Relaxed structures: R-3m SrSn2As2(0001) on I4/mmm NbGa3(101)

6 cells of SrSn2As2(0001) on 5 of NbGa3(101), with [10-10] along [1-3-1]; the film is strained by +1.1% and −4.7% in the plane and +2.4% along its normal. The learned potential PET-MAD placed the film on the substrate, for up to three pairs of terminations. DFT then relaxed up to 6 Å on each side of the interface, with the rest of the substrate held and the rest of the film rigid, and the same atoms of each slab alone.

The interface (24 As, 60 Ga, 20 Nb, 24 Sn and 12 Sr atoms), relaxed in r2SCAN+rVV10:
140
Lattice="5.6684 4.738 0 -7.5579 9.476 0 0 0 44.8" pbc="T T F"
Ga -1.885 3.712 7.105
Ga 1.894 3.712 7.105
Ga -3.774 8.45 7.105
Ga 0.005 8.45 7.105
Ga -1.885 13.188 7.105
Ga 0.001 2.054 7.755
Ga -1.888 6.792 7.755
Ga 1.891 6.792 7.755
Ga -3.778 11.53 7.755
Ga 0.001 11.53 7.755
Nb -3.777 4.943 8.716
Nb 0.002 4.943 8.716
Nb 3.781 4.943 8.716
Nb -5.667 9.681 8.716
Nb -1.888 9.681 8.716
Ga -1.888 2.938 9.646
Ga 1.891 2.938 9.646
Ga -3.778 7.676 9.646
Ga 0.001 7.676 9.646
Ga -1.888 12.414 9.646
Ga 0.002 0.954 10.437
Ga -1.888 5.692 10.437
Ga 1.891 5.692 10.437
Ga -3.777 10.43 10.437
Ga 0.001 10.43 10.437
Ga 0 3.715 11.33
Ga 3.779 3.715 11.33
Ga -5.669 8.453 11.33
Ga -1.89 8.453 11.33
Ga 1.889 8.453 11.33
Nb 1.89 1.724 12.2
Nb -3.779 6.462 12.2
Nb 0 6.462 12.2
Nb 3.779 6.462 12.2
Nb -1.889 11.2 12.2
Ga -1.89 4.47 13.066
Ga 1.89 4.47 13.066
Ga -3.779 9.208 13.066
Ga 0 9.208 13.066
Ga -1.889 13.946 13.066
Ga 0 2.478 13.932
Ga -5.668 7.215 13.932
Ga -1.889 7.215 13.932
Ga 1.89 7.215 13.932
Ga -3.779 11.953 13.932
Ga -3.789 5.215 14.818
Ga -0.01 5.219 14.813
Ga 3.781 5.23 14.809
Ga -5.654 9.973 14.83
Ga -1.905 9.965 14.803
Nb -1.901 3.239 15.648
Nb 1.881 3.247 15.648
Nb -3.781 7.967 15.642
Nb -0.011 7.96 15.66
Nb -1.872 12.711 15.651
Ga 0.023 1.271 16.535
Ga -1.917 5.976 16.546
Ga 1.879 5.986 16.531
Ga -0.035 10.709 16.528
Ga -3.734 10.753 16.579
Ga -0.048 3.963 17.414
Ga 3.799 3.987 17.353
Ga 1.862 8.622 17.425
Ga -5.642 8.685 17.417
Ga -1.886 8.721 17.376
Ga -3.872 6.664 18.218
Ga 1.938 1.923 18.363
Ga -0.07 6.575 18.376
Ga 3.79 6.646 18.354
Ga -1.751 11.394 18.506
Nb 1.891 4.673 19.045
Nb -7.524 9.495 19.04
Nb -3.716 9.51 19.074
Nb -2.014 4.627 19.166
Nb 0.001 9.277 19.17
Ga 0.043 2.794 19.843
Ga -2.008 7.512 19.83
Ga -3.716 12.393 19.812
Ga 1.845 7.317 19.894
Ga -5.701 7.893 20.173
Sn -3.993 6.111 21.117
Sn 0.308 0.413 21.847
Sn 1.991 4.59 21.825
Sn -3.098 10.501 21.885
Sn -1.898 3.807 21.953
Sn -0.257 8.022 22.037
As -1.203 12.224 23.039
As 2.215 2.062 23.115
As -0.109 5.489 23.238
As 3.896 6.15 23.222
As -2.535 8.418 23.417
As 1.588 9.321 23.459
Sr 4.193 3.663 25.141
Sr -4.949 9.171 25.124
Sr 0.132 2.952 25.254
Sr 1.73 6.889 25.35
Sr -0.787 10.087 25.291
Sr -2.337 6.13 25.392
As 0.417 0.562 27.268
As -2.102 3.721 27.268
As 1.992 4.51 27.268
As -4.621 6.879 27.268
As -0.527 7.669 27.268
As -3.047 10.828 27.268
Sn 2.306 2.143 28.655
Sn -0.213 5.302 28.655
Sn 3.881 6.092 28.655
Sn -2.732 8.461 28.655
Sn 1.361 9.25 28.655
Sn -1.158 12.409 28.655
Sn 0.076 2.915 30.955
Sn 4.17 3.705 30.955
Sn -2.443 6.074 30.955
Sn 1.651 6.863 30.955
Sn -4.962 9.232 30.955
Sn -0.868 10.022 30.955
As 0.394 0.552 32.347
As -2.125 3.71 32.347
As 1.968 4.5 32.347
As -4.645 6.869 32.347
As -0.551 7.659 32.347
As -3.07 10.817 32.347
Sr 2.244 2.124 34.359
Sr -0.276 5.283 34.359
Sr 3.818 6.072 34.359
Sr -2.795 8.441 34.359
Sr 1.299 9.231 34.359
Sr -1.22 12.39 34.359
As 0.003 2.908 36.316
As 4.097 3.698 36.316
As -2.516 6.067 36.316
As 1.578 6.856 36.316
As -5.036 9.225 36.316
As -0.942 10.015 36.316
Sn 0.292 0.532 37.733
Sn -2.227 3.691 37.733
Sn 1.867 4.481 37.733
Sn -4.747 6.85 37.733
Sn -0.653 7.639 37.733
Sn -3.172 10.798 37.733

The strained slab of R-3m SrSn2As2(0001) alone (24 As, 24 Sn and 12 Sr atoms), relaxed in r2SCAN+rVV10:
60
Lattice="5.6684 4.738 0 -7.5579 9.476 0 0 0 30.24" pbc="T T F"
Sn 0.508 0.6 7.164
Sn -2.011 3.758 7.164
Sn 2.084 4.548 7.164
Sn -4.53 6.917 7.164
Sn -0.436 7.707 7.164
Sn -2.956 10.866 7.164
As 2.383 2.18 8.588
As -0.136 5.339 8.588
As 3.958 6.128 8.588
As -2.655 8.498 8.588
As 1.439 9.287 8.588
As -1.081 12.446 8.588
Sr 0.136 2.956 10.592
Sr 4.229 3.745 10.592
Sr -2.384 6.114 10.592
Sr 1.71 6.904 10.592
Sr -4.903 9.273 10.592
Sr -0.809 10.063 10.592
As 0.408 0.575 12.583
As -2.111 3.733 12.583
As 1.983 4.523 12.583
As -4.631 6.892 12.583
As -0.537 7.682 12.583
As -3.056 10.84 12.583
Sn 2.297 2.156 13.97
Sn -0.222 5.314 13.97
Sn 3.871 6.104 13.97
Sn -2.742 8.473 13.97
Sn 1.352 9.263 13.97
Sn -1.167 12.421 13.97
Sn 0.067 2.928 16.269
Sn 4.161 3.717 16.269
Sn -2.452 6.086 16.269
Sn 1.642 6.876 16.269
Sn -4.972 9.245 16.269
Sn -0.878 10.035 16.269
As 0.385 0.564 17.662
As -2.135 3.723 17.662
As 1.959 4.513 17.662
As -4.654 6.882 17.662
As -0.56 7.671 17.662
As -3.079 10.83 17.662
Sr 2.234 2.136 19.674
Sr -0.285 5.295 19.674
Sr 3.809 6.085 19.674
Sr -2.804 8.454 19.674
Sr 1.29 9.243 19.674
Sr -1.23 12.402 19.674
As -0.006 2.921 21.631
As 4.088 3.71 21.631
As -2.526 6.079 21.631
As 1.568 6.869 21.631
As -5.045 9.238 21.631
As -0.951 10.028 21.631
Sn 0.283 0.545 23.047
Sn -2.237 3.703 23.047
Sn 1.857 4.493 23.047
Sn -4.756 6.862 23.047
Sn -0.662 7.652 23.047
Sn -3.182 10.81 23.047

The interface (24 As, 60 Ga, 20 Nb, 24 Sn and 12 Sr atoms), relaxed in r2SCAN+rVV10:
140
Lattice="5.6684 4.738 0 -7.5579 9.476 0 0 0 44.8" pbc="T T F"
Ga 0.001 0.601 6.766
Ga -1.889 5.34 6.766
Ga 1.89 5.34 6.766
Ga -3.778 10.077 6.766
Ga 0.001 10.077 6.766
Nb 0.002 3.519 7.704
Nb 3.78 3.519 7.704
Nb -5.667 8.257 7.704
Nb -1.888 8.257 7.704
Nb 1.891 8.257 7.704
Ga 1.892 1.581 8.264
Ga -3.776 6.319 8.264
Ga 0.003 6.319 8.264
Ga 3.782 6.319 8.264
Ga -1.887 11.057 8.264
Ga -1.887 4.323 9.359
Ga 1.892 4.323 9.359
Ga -3.776 9.061 9.359
Ga 0.003 9.061 9.359
Ga -1.887 13.799 9.359
Ga 0 2.233 10.186
Ga -1.889 6.971 10.186
Ga 1.89 6.971 10.186
Ga -3.779 11.709 10.186
Ga 0 11.709 10.186
Nb -3.779 4.956 11.126
Nb 0 4.956 11.126
Nb 3.779 4.956 11.126
Nb -5.669 9.694 11.126
Nb -1.89 9.694 11.126
Ga -1.89 2.963 11.95
Ga 1.89 2.963 11.95
Ga -3.779 7.701 11.95
Ga 0 7.701 11.95
Ga -1.889 12.439 11.95
Ga 0 0.97 12.816
Ga -1.889 5.708 12.816
Ga 1.89 5.708 12.816
Ga -3.779 10.446 12.816
Ga 0 10.446 12.816
Ga 0 3.716 13.682
Ga 3.779 3.716 13.682
Ga -5.668 8.454 13.682
Ga -1.889 8.454 13.682
Ga 1.89 8.454 13.682
Nb 1.896 1.721 14.542
Nb -3.78 6.474 14.538
Nb 0.001 6.462 14.535
Nb 3.78 6.459 14.542
Nb -1.888 11.208 14.54
Ga -1.859 4.469 15.432
Ga -3.773 9.2 15.422
Ga 0.002 9.202 15.428
Ga -1.886 13.939 15.44
Ga 1.886 4.471 15.456
Ga 0.009 2.465 16.275
Ga -5.675 7.208 16.298
Ga -1.869 7.178 16.296
Ga 1.873 7.183 16.278
Ga -3.784 11.925 16.311
Ga -3.772 5.215 17.122
Ga -1.901 9.958 17.133
Ga 3.799 5.19 17.194
Ga -5.644 9.93 17.18
Ga 0.017 5.166 17.304
Nb -1.911 3.195 17.939
Nb 1.874 3.184 18.004
Nb -3.756 7.948 17.99
Nb 0.02 7.973 18.001
Nb -1.9 12.668 18.034
Ga 0.081 1.212 18.945
Ga -1.834 6.089 18.9
Ga 1.883 6.065 18.929
Ga 0.028 10.799 18.929
Ga -3.885 10.806 19.066
Ga -1.909 9.104 19.671
Ga 1.969 9.058 19.678
Ga 3.682 4.322 19.839
Ga -5.647 8.751 19.795
Ga -0.231 3.705 19.964
Sn 1.097 5.427 21.81
Sn -3.87 12.064 22.045
Sn -0.412 1.761 22.169
Sn -2.909 4.797 22.259
Sn -1.452 8.847 22.32
Sn -5.476 8.145 22.399
As 1.502 3.316 23.547
As -1.023 6.458 23.465
As 0.477 10.413 23.527
As 3.033 7.235 23.584
As -2.046 13.58 23.637
As -3.608 9.627 23.7
Sr -0.767 4.085 25.536
Sr 3.292 4.887 25.588
Sr -3.29 7.218 25.606
Sr 0.807 8.026 25.586
Sr -5.848 10.423 25.602
Sr -1.746 11.202 25.622
As -0.52 1.712 27.596
As -3.04 4.87 27.596
As 1.054 5.66 27.596
As -5.559 8.029 27.596
As -1.465 8.819 27.596
As -3.984 11.977 27.596
Sn 1.369 3.293 28.983
Sn -1.151 6.452 28.983
Sn 2.943 7.241 28.983
Sn -3.67 9.61 28.983
Sn 0.424 10.4 28.983
Sn -2.095 13.558 28.983
Sn -0.861 4.065 31.283
Sn 3.233 4.854 31.283
Sn -3.381 7.223 31.283
Sn 0.713 8.013 31.283
Sn -5.9 10.382 31.283
Sn -1.806 11.172 31.283
As -0.544 1.701 32.675
As -3.063 4.86 32.675
As 1.031 5.65 32.675
As -5.582 8.019 32.675
As -1.489 8.808 32.675
As -4.008 11.967 32.675
Sr 1.306 3.273 34.687
Sr -1.213 6.432 34.687
Sr 2.881 7.222 34.687
Sr -3.733 9.591 34.687
Sr 0.361 10.38 34.687
Sr -2.158 13.539 34.687
As -0.935 4.058 36.644
As 3.159 4.847 36.644
As -3.454 7.216 36.644
As 0.64 8.006 36.644
As -5.973 10.375 36.644
As -1.879 11.165 36.644
Sn -0.646 1.682 38.061
Sn -3.165 4.84 38.061
Sn 0.929 5.63 38.061
Sn -5.684 7.999 38.061
Sn -1.59 8.789 38.061
Sn -4.11 11.947 38.061
